Relaxed surfaces of ZrTi3Cr2Fe3Mn3 (P3m1)

Miller indices refer to the conventional cell with roughly a = 5.0 Å, c = 7.8 Å. A slab's termination, or an adsorbate's site, needn't be the most stable one. Unless it was free, the lattice is the bulk crystal's, which may come from another functional.

A (0001) slab (4 Cr, 6 Fe, 6 Mn, 6 Ti and 2 Zr atoms, net moment 3.9 μB), relaxed in r2SCAN with the first 8 atoms held:
24
Lattice="4.9612 0 0 -2.4806 4.2965 0 0 0 29.1469" pbc="T T F"
Cr 0 0 11.86
Ti 2.481 1.432 12.331
Fe 0 1.457 13.817
Fe -1.218 3.568 13.817
Fe 1.218 3.568 13.817
Zr 2.481 1.432 15.33
Cr 0 0 15.909
Ti 0 2.864 16.341
Zr 2.481 1.432 7.572
Cr 0 0 7.949
Ti 0 2.864 8.694
Mn 1.265 0.73 9.988
Mn 3.696 0.73 9.988
Mn 2.481 2.836 9.988
Ti 0 2.864 11.409
Mn 1.271 0.734 17.84
Mn 3.69 0.734 17.84
Mn 2.481 2.828 17.84
Ti 0 2.864 19.225
Cr 0 0 19.658
Ti 2.481 1.432 20.246
Fe 0 1.45 21.552
Fe -1.225 3.571 21.552
Fe 1.225 3.571 21.552

A (0001) slab (4 Cr, 6 Fe, 6 Mn, 6 Ti and 2 Zr atoms, net moment 1.9 μB), relaxed in r2SCAN with the first 10 atoms held:
24
Lattice="4.9612 0 0 -2.4806 4.2965 0 0 0 30.0818" pbc="T T F"
Ti 2.481 1.432 11.752
Fe 0 1.457 13.238
Fe -1.218 3.568 13.238
Fe 1.218 3.568 13.238
Zr 2.481 1.432 14.751
Cr 0 0 15.33
Ti 0 2.864 15.762
Mn 1.268 0.732 17.265
Mn 3.693 0.732 17.265
Mn 2.481 2.832 17.265
Cr 0 0 7.421
Ti 0 2.864 8.124
Mn 1.28 0.739 9.397
Mn 3.681 0.739 9.397
Mn 2.481 2.818 9.397
Ti 0 2.864 10.847
Cr 0 0 11.252
Ti 0 2.864 18.642
Cr 0 0 19.137
Ti 2.481 1.432 19.564
Fe 0 1.478 21.085
Fe -1.201 3.558 21.085
Fe 1.201 3.558 21.085
Zr 2.481 1.432 22.408

A (10-10) slab (12 Cr, 18 Fe, 18 Mn, 18 Ti and 6 Zr atoms), relaxed in r2SCAN with the first 24 atoms held:
72
Lattice="4.9612 0 0 0 15.6606 0 0 0 26.5148" pbc="T T F"
Ti 2.481 4.339 11.822
Fe 0 5.825 11.797
Zr 2.481 7.338 11.822
Ti 2.481 12.169 11.822
Fe 0 13.655 11.797
Zr 2.481 15.169 11.822
Mn 1.268 2.022 12.522
Mn 3.693 2.022 12.522
Mn 1.268 9.852 12.522
Mn 3.693 9.852 12.522
Cr 0 0.087 13.254
Cr 0 3.868 13.254
Cr 0 7.917 13.254
Cr 0 11.698 13.254
Fe 1.262 5.825 13.983
Fe 3.699 5.825 13.983
Fe 1.262 13.655 13.983
Fe 3.699 13.655 13.983
Ti 2.481 0.518 14.686
Mn 0 2.022 14.718
Ti 2.481 3.425 14.686
Ti 2.481 8.349 14.686
Mn 0 9.852 14.718
Ti 2.481 11.255 14.686
Fe 2.481 5.79 7.58
Zr 0 7.289 7.567
Fe 2.481 13.621 7.58
Zr 0 15.119 7.567
Ti 0 4.434 7.657
Ti 0 12.265 7.657
Mn 1.196 2.002 8.127
Mn 3.765 2.002 8.127
Mn 1.196 9.832 8.127
Mn 3.765 9.832 8.127
Cr 2.481 0.094 8.981
Cr 2.481 3.893 8.954
Cr 2.481 7.924 8.981
Cr 2.481 11.723 8.954
Fe 1.21 5.864 9.715
Fe 3.751 5.864 9.715
Fe 1.21 13.695 9.715
Fe 3.751 13.695 9.715
Ti 0 0.518 10.39
Mn 2.481 2.017 10.394
Ti 0 3.451 10.382
Ti 0 8.348 10.39
Mn 2.481 9.847 10.394
Ti 0 11.281 10.382
Ti 0 4.327 16.118
Fe 2.481 5.829 16.071
Zr 0 7.344 16.068
Ti 0 12.157 16.118
Fe 2.481 13.66 16.071
Zr 0 15.174 16.068
Mn 1.215 1.992 16.864
Mn 3.746 1.992 16.864
Mn 1.215 9.822 16.864
Mn 3.746 9.822 16.864
Cr 2.481 0.064 17.549
Cr 2.481 7.894 17.549
Cr 2.481 3.885 17.627
Cr 2.481 11.715 17.627
Fe 1.172 5.874 18.221
Fe 3.79 5.874 18.221
Fe 1.172 13.704 18.221
Fe 3.79 13.704 18.221
Ti 0 0.453 18.816
Ti 0 3.348 18.837
Ti 0 8.283 18.816
Ti 0 11.178 18.837
Mn 2.481 1.925 19.247
Mn 2.481 9.755 19.247

A (10-11) slab (12 Cr, 18 Fe, 18 Mn, 18 Ti and 6 Zr atoms), relaxed in r2SCAN with the first 24 atoms held:
72
Lattice="4.9612 0 0 0 17.8632 0 0 0 25.6268" pbc="T T F"
Fe 0 5.808 11.286
Ti 0 8.697 11.267
Fe 2.481 14.739 11.286
Ti 2.481 17.629 11.267
Cr 0 3.391 11.622
Cr 2.481 12.323 11.622
Mn 0 1.068 12.018
Zr 2.481 7.122 12.036
Mn 2.481 10 12.018
Zr 0 16.054 12.036
Ti 2.481 2.313 12.665
Ti 0 11.245 12.665
Fe 1.262 4.756 13.203
Fe 3.699 4.756 13.203
Fe 1.218 13.687 13.203
Fe 3.743 13.687 13.203
Cr 0 6.941 13.57
Cr 2.481 15.873 13.57
Mn 1.212 0.058 13.859
Mn 3.749 0.058 13.859
Mn 1.268 8.989 13.859
Mn 3.693 8.989 13.859
Ti 0 2.426 14.36
Ti 2.481 11.357 14.36
Cr 2.481 5.519 7.64
Cr 0 14.45 7.64
Fe 2.481 8.036 7.659
Fe 0 16.967 7.659
Ti 0 1.802 7.786
Ti 2.481 10.733 7.786
Mn 2.481 3.121 8.088
Mn 0 12.053 8.088
Zr 2.481 0.135 8.274
Zr 0 9.067 8.274
Ti 0 4.353 9.001
Ti 2.481 13.284 9.001
Fe 1.221 6.797 9.452
Fe 3.74 6.797 9.452
Fe 1.259 15.728 9.452
Fe 3.702 15.728 9.452
Cr 0 0.023 9.814
Cr 2.481 8.955 9.814
Mn 1.27 2.101 10.075
Mn 3.691 2.101 10.075
Mn 1.211 11.033 10.075
Mn 3.75 11.033 10.075
Ti 2.481 4.473 10.578
Ti 0 13.405 10.578
Ti 2.481 6.629 15.007
Ti 0 15.561 15.007
Fe 2.481 3.807 15.084
Fe 0 12.739 15.084
Cr 2.481 1.34 15.3
Cr 0 10.271 15.3
Mn 0 7.915 15.804
Mn 2.481 16.847 15.804
Zr 0 5.067 15.896
Zr 2.481 13.998 15.896
Ti 0 0.24 16.357
Ti 2.481 9.171 16.357
Fe 1.189 2.585 16.835
Fe 3.772 2.585 16.835
Fe 1.291 11.517 16.835
Fe 3.67 11.517 16.835
Cr 2.481 4.841 17.526
Cr 0 13.772 17.526
Mn 1.259 7.079 17.813
Mn 3.702 7.079 17.813
Mn 1.222 16.01 17.813
Mn 3.739 16.01 17.813
Ti 2.481 0.59 17.969
Ti 0 9.522 17.969

A (01-12) slab (16 Cr, 24 Fe, 24 Mn, 24 Ti and 8 Zr atoms), relaxed in r2SCAN with the first 36 atoms held:
96
Lattice="4.9612 0 0 0 23.2511 0 0 0 26.2865" pbc="T T F"
Zr 0 1.786 11.071
Zr 0 13.411 11.071
Mn 2.481 5.62 11.164
Mn 2.481 17.245 11.164
Cr 2.481 3.234 11.607
Cr 2.481 14.86 11.607
Cr 0 8.957 11.707
Cr 0 20.582 11.707
Fe 2.481 0.748 12.172
Fe 2.481 12.373 12.172
Ti 0 4.583 12.253
Ti 0 16.209 12.253
Mn 1.268 7.172 12.578
Mn 3.693 7.172 12.578
Mn 1.268 18.798 12.578
Mn 3.693 18.798 12.578
Ti 2.481 9.717 12.999
Ti 2.481 21.342 12.999
Ti 0 11.391 13.288
Ti 0 23.017 13.288
Fe 1.218 2.363 13.645
Fe 3.743 2.363 13.645
Fe 1.218 13.989 13.645
Fe 3.743 13.989 13.645
Zr 2.481 4.962 13.965
Zr 2.481 16.587 13.965
Mn 0 8.796 14.057
Mn 0 20.421 14.057
Cr 0 6.41 14.501
Cr 0 18.036 14.501
Cr 2.481 0.507 14.6
Cr 2.481 12.132 14.6
Fe 0 3.923 15.066
Ti 2.481 7.759 15.147
Fe 0 15.549 15.066
Ti 2.481 19.385 15.147
Ti 0 5.235 7.637
Ti 0 16.86 7.637
Mn 0 2.332 8.021
Fe 1.232 7.696 8.004
Fe 3.729 7.696 8.004
Mn 0 13.957 8.021
Fe 1.232 19.321 8.004
Fe 3.729 19.321 8.004
Zr 2.481 10.263 8.166
Zr 2.481 21.888 8.166
Cr 0 0.041 8.629
Cr 0 11.666 8.629
Cr 2.481 5.799 8.751
Cr 2.481 17.425 8.751
Fe 0 9.198 9.327
Fe 0 20.824 9.327
Ti 2.481 1.287 9.552
Ti 2.481 12.912 9.552
Mn 1.194 3.99 9.661
Mn 3.767 3.99 9.661
Mn 1.194 15.616 9.661
Mn 3.767 15.616 9.661
Ti 0 6.563 10.154
Ti 0 18.189 10.154
Ti 2.481 8.248 10.413
Ti 2.481 19.873 10.413
Fe 1.257 10.814 10.724
Fe 3.704 10.814 10.724
Fe 1.257 22.44 10.724
Fe 3.704 22.44 10.724
Mn 1.215 10.339 15.496
Mn 3.746 10.339 15.496
Mn 1.215 21.965 15.496
Mn 3.746 21.965 15.496
Ti 0 1.292 15.895
Ti 0 12.918 15.895
Ti 2.481 2.973 16.195
Ti 2.481 14.598 16.195
Fe 1.26 5.538 16.463
Fe 3.701 5.538 16.463
Fe 1.26 17.164 16.463
Fe 3.701 17.164 16.463
Zr 0 8.042 16.921
Zr 0 19.668 16.921
Mn 2.481 0.424 16.964
Mn 2.481 12.05 16.964
Cr 2.481 9.626 17.532
Cr 2.481 21.251 17.532
Cr 0 3.763 17.575
Cr 0 15.389 17.575
Fe 2.481 7.078 17.773
Fe 2.481 18.704 17.773
Ti 0 11.071 17.923
Ti 0 22.697 17.923
Mn 1.233 1.969 18.532
Mn 3.728 1.969 18.532
Ti 2.481 4.601 18.524
Mn 1.233 13.595 18.532
Mn 3.728 13.595 18.532
Ti 2.481 16.226 18.524

A (10-12) slab (16 Cr, 24 Fe, 24 Mn, 24 Ti and 8 Zr atoms), relaxed in r2SCAN with the first 40 atoms held:
96
Lattice="4.9612 0 0 0 23.2511 0 0 0 26.941" pbc="T T F"
Mn 1.212 5.079 11.331
Mn 3.749 5.079 11.331
Mn 1.212 16.704 11.331
Mn 3.749 16.704 11.331
Ti 0 2.466 11.677
Ti 0 14.092 11.677
Zr 2.481 0.727 11.895
Zr 2.481 12.353 11.895
Fe 1.262 9.736 12.232
Fe 3.699 9.736 12.232
Fe 1.262 21.362 12.232
Fe 3.699 21.362 12.232
Ti 0 7.157 12.572
Ti 0 18.782 12.572
Mn 2.481 3.455 12.81
Mn 2.481 15.081 12.81
Cr 2.481 5.781 13.189
Cr 2.481 17.406 13.189
Cr 0 0.058 13.288
Cr 0 11.684 13.288
Fe 2.481 8.176 13.653
Fe 2.481 19.802 13.653
Ti 0 4.424 13.826
Ti 0 16.049 13.826
Mn 1.268 1.903 14.225
Mn 3.693 1.903 14.225
Mn 1.268 13.528 14.225
Mn 3.693 13.528 14.225
Ti 2.481 10.916 14.571
Ti 2.481 22.542 14.571
Zr 0 9.177 14.789
Zr 0 20.803 14.789
Fe 1.218 6.56 15.126
Fe 3.743 6.56 15.126
Fe 1.218 18.186 15.126
Fe 3.743 18.186 15.126
Ti 2.481 3.981 15.466
Ti 2.481 15.606 15.466
Mn 0 0.279 15.704
Mn 0 11.905 15.704
Cr 0 6.467 7.29
Cr 0 18.092 7.29
Ti 0 10.939 8.217
Ti 0 22.564 8.217
Mn 1.269 8.451 8.318
Mn 3.692 8.451 8.318
Mn 1.269 20.076 8.318
Mn 3.692 20.076 8.318
Ti 2.481 5.752 8.938
Ti 2.481 17.378 8.938
Zr 0 3.76 9.011
Zr 0 15.385 9.011
Fe 1.232 1.206 9.412
Fe 3.729 1.206 9.412
Fe 1.232 12.832 9.412
Fe 3.729 12.832 9.412
Mn 0 6.576 9.748
Ti 2.481 10.401 9.737
Mn 0 18.202 9.748
Ti 2.481 22.027 9.737
Cr 0 8.941 10.285
Cr 0 20.567 10.285
Cr 2.481 3.212 10.374
Cr 2.481 14.838 10.374
Fe 0 11.34 10.816
Fe 0 22.966 10.816
Ti 2.481 7.597 10.924
Ti 2.481 19.223 10.924
Cr 0 2.65 16.021
Cr 0 14.275 16.021
Cr 2.481 8.451 16.346
Cr 2.481 20.076 16.346
Fe 0 5.041 16.619
Fe 0 16.667 16.619
Ti 2.481 1.259 16.671
Ti 2.481 12.884 16.671
Mn 1.227 10.357 17.192
Mn 3.735 10.357 17.192
Mn 1.227 21.983 17.192
Mn 3.735 21.983 17.192
Ti 0 7.534 17.259
Ti 0 19.16 17.259
Zr 2.481 5.837 17.721
Zr 2.481 17.463 17.721
Fe 1.247 3.37 17.912
Fe 3.715 3.37 17.912
Fe 1.247 14.995 17.912
Fe 3.715 14.995 17.912
Ti 0 0.985 18.3
Ti 0 12.611 18.3
Mn 2.481 8.545 18.839
Mn 2.481 20.17 18.839
Fe 2.481 1.89 19.245
Cr 2.481 11.042 19.187
Fe 2.481 13.515 19.245
Cr 2.481 22.668 19.187

A (01-11) slab (12 Cr, 18 Fe, 18 Mn, 18 Ti and 6 Zr atoms), relaxed in r2SCAN with the first 24 atoms held:
72
Lattice="4.9612 0 0 0 17.8632 0 0 0 25.6731" pbc="T T F"
Fe 0 1.674 11.346
Ti 2.481 7.825 11.267
Fe 2.481 10.606 11.346
Ti 0 16.757 11.267
Cr 0 4.21 11.617
Cr 2.481 13.141 11.617
Mn 0 6.61 11.97
Mn 2.481 15.542 11.97
Ti 2.481 0.384 12.083
Ti 0 9.315 12.083
Ti 2.481 5.277 12.665
Ti 0 14.209 12.665
Fe 1.262 2.726 13.262
Fe 3.699 2.726 13.262
Fe 1.218 11.657 13.262
Fe 3.743 11.657 13.262
Cr 0 0.66 13.565
Cr 2.481 9.591 13.565
Mn 1.212 7.621 13.811
Mn 3.749 7.621 13.811
Mn 1.268 16.552 13.811
Mn 3.693 16.552 13.811
Zr 0 5.08 14.406
Zr 2.481 14.012 14.406
Fe 0 8.342 7.65
Fe 2.481 17.274 7.65
Cr 2.481 2.239 7.749
Ti 0 5.801 7.675
Cr 0 11.17 7.749
Ti 2.481 14.732 7.675
Mn 2.481 4.604 8.023
Mn 0 13.535 8.023
Ti 2.481 7.343 8.387
Ti 0 16.274 8.387
Ti 0 3.158 8.993
Ti 2.481 12.089 8.993
Fe 1.217 0.698 9.47
Fe 3.744 0.698 9.47
Fe 1.264 9.63 9.47
Fe 3.698 9.63 9.47
Cr 0 7.56 9.839
Cr 2.481 16.492 9.839
Mn 1.266 5.552 10.032
Mn 3.695 5.552 10.032
Mn 1.214 14.484 10.032
Mn 3.747 14.484 10.032
Zr 2.481 3.016 10.628
Zr 0 11.948 10.628
Ti 2.481 0.96 15.057
Fe 2.481 3.698 15.101
Ti 0 9.892 15.057
Fe 0 12.63 15.101
Cr 2.481 6.259 15.346
Cr 0 15.19 15.346
Mn 2.481 8.659 15.801
Mn 0 17.591 15.801
Ti 0 2.466 15.9
Ti 2.481 11.398 15.9
Ti 0 7.337 16.361
Ti 2.481 16.269 16.361
Fe 1.213 4.811 16.93
Fe 3.749 4.811 16.93
Fe 1.268 13.742 16.93
Fe 3.693 13.742 16.93
Cr 2.481 2.821 17.603
Cr 0 11.753 17.603
Mn 1.267 0.643 17.742
Mn 3.694 0.643 17.742
Mn 1.213 9.574 17.742
Mn 3.748 9.574 17.742
Zr 2.481 6.876 18.041
Zr 0 15.807 18.041

A (20-21) slab (12 Cr, 18 Fe, 18 Mn, 18 Ti and 6 Zr atoms, net moment 6.6 μB), relaxed in r2SCAN with the first 26 atoms held:
72
Lattice="4.9612 0 0 2.4806 16.2393 0 0 0 26.9353" pbc="T T F"
Cr 4.961 11.281 11.148
Ti 2.481 7.672 11.643
Mn 1.212 1.007 12.026
Mn 3.749 1.007 12.026
Ti 4.961 3.426 11.964
Mn 4.961 9.113 12.072
Cr 4.961 15.186 12.22
Fe 2.481 4.866 12.332
Ti 2.481 10.475 12.412
Fe 3.699 12.976 12.369
Fe 6.223 12.976 12.369
Zr 4.961 6.319 12.757
Cr 2.481 2.593 13.22
Ti 2.481 15.223 13.715
Ti 4.961 10.978 14.035
Mn 2.481 0.425 14.144
Mn 3.749 8.558 14.097
Mn 6.174 8.558 14.097
Cr 2.481 6.498 14.292
Fe 1.218 4.288 14.441
Fe 3.743 4.288 14.441
Fe 2.481 12.417 14.404
Ti 4.961 1.787 14.484
Zr 4.961 13.87 14.829
Cr 2.481 10.145 15.292
Ti 4.961 6.535 15.787
Ti 4.961 8.969 7.642
Mn 1.274 2.169 7.712
Mn 3.687 2.169 7.712
Mn 2.481 10.413 7.69
Ti 2.481 4.628 7.981
Cr 2.481 16.231 7.996
Fe 4.961 5.996 8.253
Fe 3.712 13.98 8.345
Fe 6.21 13.98 8.345
Ti 4.961 11.615 8.442
Zr 2.481 7.552 8.621
Cr 4.961 3.751 9.054
Ti 2.481 0.048 9.512
Mn 4.961 1.541 9.926
Mn 3.692 9.708 9.918
Mn 6.231 9.708 9.918
Ti 2.481 12.112 9.932
Cr 4.961 7.643 10.184
Ti 2.481 2.916 10.342
Fe 1.271 5.453 10.315
Fe 3.691 5.453 10.315
Fe 4.961 13.57 10.306
Zr 2.481 15.003 10.695
Ti 2.481 2.301 16.093
Mn 3.747 16.084 16.197
Mn 6.175 16.084 16.197
Mn 2.481 7.961 16.25
Cr 2.481 14.038 16.386
Fe 4.961 3.779 16.484
Ti 4.961 9.352 16.527
Fe 3.732 11.854 16.49
Fe 6.19 11.854 16.49
Zr 2.481 5.206 16.967
Cr 4.961 1.432 17.348
Ti 4.961 14.023 17.742
Ti 2.481 9.888 18.083
Mn 1.228 7.512 18.351
Mn 3.733 7.512 18.351
Fe 4.961 11.261 18.427
Ti 2.481 0.597 18.463
Fe 1.279 3.076 18.471
Fe 3.682 3.076 18.471
Mn 2.481 15.436 18.455
Cr 4.961 5.392 18.606
Zr 2.481 12.621 18.888
Cr 4.961 9.234 19.766
